Relaxed point defects in NaO3Ti5 (P-3m1)

Each is one defect in a periodic cell, named by the atoms that it adds and removes. Nearby atoms may have rearranged, and its site needn't be the most stable one. Unless it was free, the lattice is the bulk crystal's, which may come from another functional.

One interstitial He atom (HeNa14O42Ti70), relaxed in r2SCAN with the lattice free:
127
Lattice="5.9391 5.1434 0 1.4848 -7.7151 0 0 0 -30.2812" pbc="T T T"
Na 1.49 -6 -28.557
Na 2.98 -3.426 -28.61
Na 5.937 -3.429 -28.61
Na 1.489 -0.862 -28.61
Na 4.455 -0.853 -28.61
Na 2.979 1.71 -28.61
Na 5.947 1.722 -28.61
O 4.459 2.573 -27.054
O 2.977 -5.142 -27.043
O 1.491 -2.57 -27.047
O 4.458 -2.57 -27.047
O 0.005 -0.001 -27.043
O 2.974 0 -27.047
O 5.943 0.002 -27.043
Ti 1.49 -4.284 -25.894
Ti 4.46 -4.285 -25.899
Ti 2.975 -1.713 -25.898
Ti 5.943 -1.714 -25.894
Ti 1.49 0.857 -25.894
Ti 4.459 0.859 -25.899
Ti 5.944 3.429 -25.899
Ti 1.49 -6 -23.655
Ti 2.976 -3.428 -23.656
Ti 5.944 -3.428 -23.657
Ti 1.489 -0.857 -23.656
Ti 4.459 -0.855 -23.656
Ti 2.975 1.716 -23.657
Ti 5.944 1.716 -23.657
O 2.975 -5.142 -22.35
O 1.49 -2.571 -22.351
O 4.46 -2.57 -22.351
O 0.005 0.001 -22.35
O 2.974 0.001 -22.351
O 5.944 0.001 -22.35
O 4.459 2.573 -22.351
Ti 1.49 -4.285 -21.068
Ti 4.459 -4.285 -21.069
Ti 2.975 -1.713 -21.068
Ti 5.944 -1.714 -21.068
Ti 1.49 0.858 -21.068
Ti 4.459 0.858 -21.069
Ti 5.944 3.43 -21.069
Ti 1.49 -6 -18.845
Ti 2.975 -3.428 -18.845
Ti 5.944 -3.428 -18.845
Ti 1.49 -0.856 -18.845
Ti 4.459 -0.856 -18.845
Ti 2.975 1.715 -18.845
Ti 5.944 1.716 -18.845
O 2.975 -5.142 -17.56
O 1.49 -2.571 -17.56
O 4.459 -2.571 -17.56
O 0.005 0.001 -17.56
O 2.975 0.001 -17.56
O 5.944 0.001 -17.56
O 4.459 2.573 -17.56
Ti 1.49 -4.285 -16.276
Ti 4.459 -4.285 -16.276
Ti 2.975 -1.713 -16.277
Ti 5.944 -1.714 -16.276
Ti 1.49 0.858 -16.276
Ti 4.459 0.858 -16.276
Ti 5.944 3.43 -16.276
Ti 1.49 -6 -14.049
Ti 2.975 -3.428 -14.049
Ti 5.944 -3.428 -14.049
Ti 1.49 -0.856 -14.049
Ti 4.459 -0.856 -14.049
Ti 2.975 1.715 -14.049
Ti 5.944 1.715 -14.049
O 2.975 -5.142 -12.765
O 1.49 -2.571 -12.765
O 4.459 -2.571 -12.765
O 0.005 0.001 -12.765
O 2.975 0.001 -12.765
O 5.944 0.001 -12.765
O 4.459 2.573 -12.765
Ti 1.49 -4.285 -11.48
Ti 4.459 -4.285 -11.481
Ti 2.975 -1.713 -11.481
Ti 5.944 -1.713 -11.48
Ti 1.49 0.858 -11.48
Ti 4.459 0.858 -11.481
Ti 5.944 3.43 -11.481
Ti 1.49 -6 -9.257
Ti 2.975 -3.428 -9.258
Ti 5.944 -3.428 -9.258
Ti 1.49 -0.856 -9.258
Ti 4.459 -0.856 -9.258
Ti 2.974 1.716 -9.258
Ti 5.944 1.715 -9.258
O 2.974 -5.142 -7.974
O 1.489 -2.572 -7.975
O 4.461 -2.57 -7.975
O 0.006 0.001 -7.974
O 2.974 0.002 -7.975
O 5.944 0.001 -7.974
O 4.459 2.573 -7.975
Ti 1.488 -4.287 -6.667
Ti 4.46 -4.284 -6.669
Ti 2.975 -1.713 -6.672
Ti 5.947 -1.714 -6.667
Ti 1.489 0.861 -6.667
Ti 4.458 0.859 -6.669
Ti 5.944 3.429 -6.669
Ti 1.49 -6 -4.416
Ti 2.975 -3.428 -4.437
Ti 5.945 -3.431 -4.432
Ti 1.489 -0.857 -4.437
Ti 4.459 -0.856 -4.437
Ti 2.977 1.718 -4.432
Ti 5.941 1.716 -4.432
O 1.489 -7.71 -3.261
O 2.972 -5.145 -3.261
O 1.489 -2.551 -3.287
O 4.443 -2.582 -3.287
O 2.992 -0.008 -3.287
O 5.948 0 -3.261
O 4.459 2.573 -3.27
Na 1.492 -4.175 -1.774
Na 5.848 -1.766 -1.774
Na 1.584 0.801 -1.774
Na 4.457 -4.299 -1.709
Na 2.975 -1.713 -1.707
Na 4.473 0.863 -1.709
Na 5.933 3.44 -1.709
He 1.49 -6 -1.007
